Relaxed crystal structures

Sr2Hf7O16 (R-3), relaxed in r2SCAN:
{"group": "R-3", "cell": {"a": 6.376, "c": 26.664}, "sites": [["Sr", "6c", 0, 0, 0.3337], ["Hf", "3a", 0, 0, 0], ["Hf", "18f", 0.0022, 0.3703, 0.8848], ["O", "6c", 0, 0, 0.2362], ["O", "6c", 0, 0, 0.4296], ["O", "18f", 0.0053, 0.2785, 0.9574], ["O", "18f", 0.0129, 0.2864, 0.1367]]}

Sr3Zr2O7 (I4/mmm), relaxed in r2SCAN:
{"group": "I4/mmm", "cell": {"a": 4.138, "c": 20.958}, "sites": [["Sr", "2a", 0, 0, 0], ["Sr", "4e", 0, 0, 0.1863], ["Zr", "4e", 0, 0, 0.3999], ["O", "2b", 0, 0, 0.5], ["O", "4e", 0, 0, 0.3007], ["O", "8g", 0, 0.5, 0.0982]]}

Sr2ZrO4 (I4/mmm), relaxed in r2SCAN:
{"group": "I4/mmm", "cell": {"a": 4.12, "c": 12.752}, "sites": [["Sr", "4e", 0, 0, 0.3528], ["Zr", "2a", 0, 0, 0], ["O", "4c", 0, 0.5, 0], ["O", "4e", 0, 0, 0.1653]]}
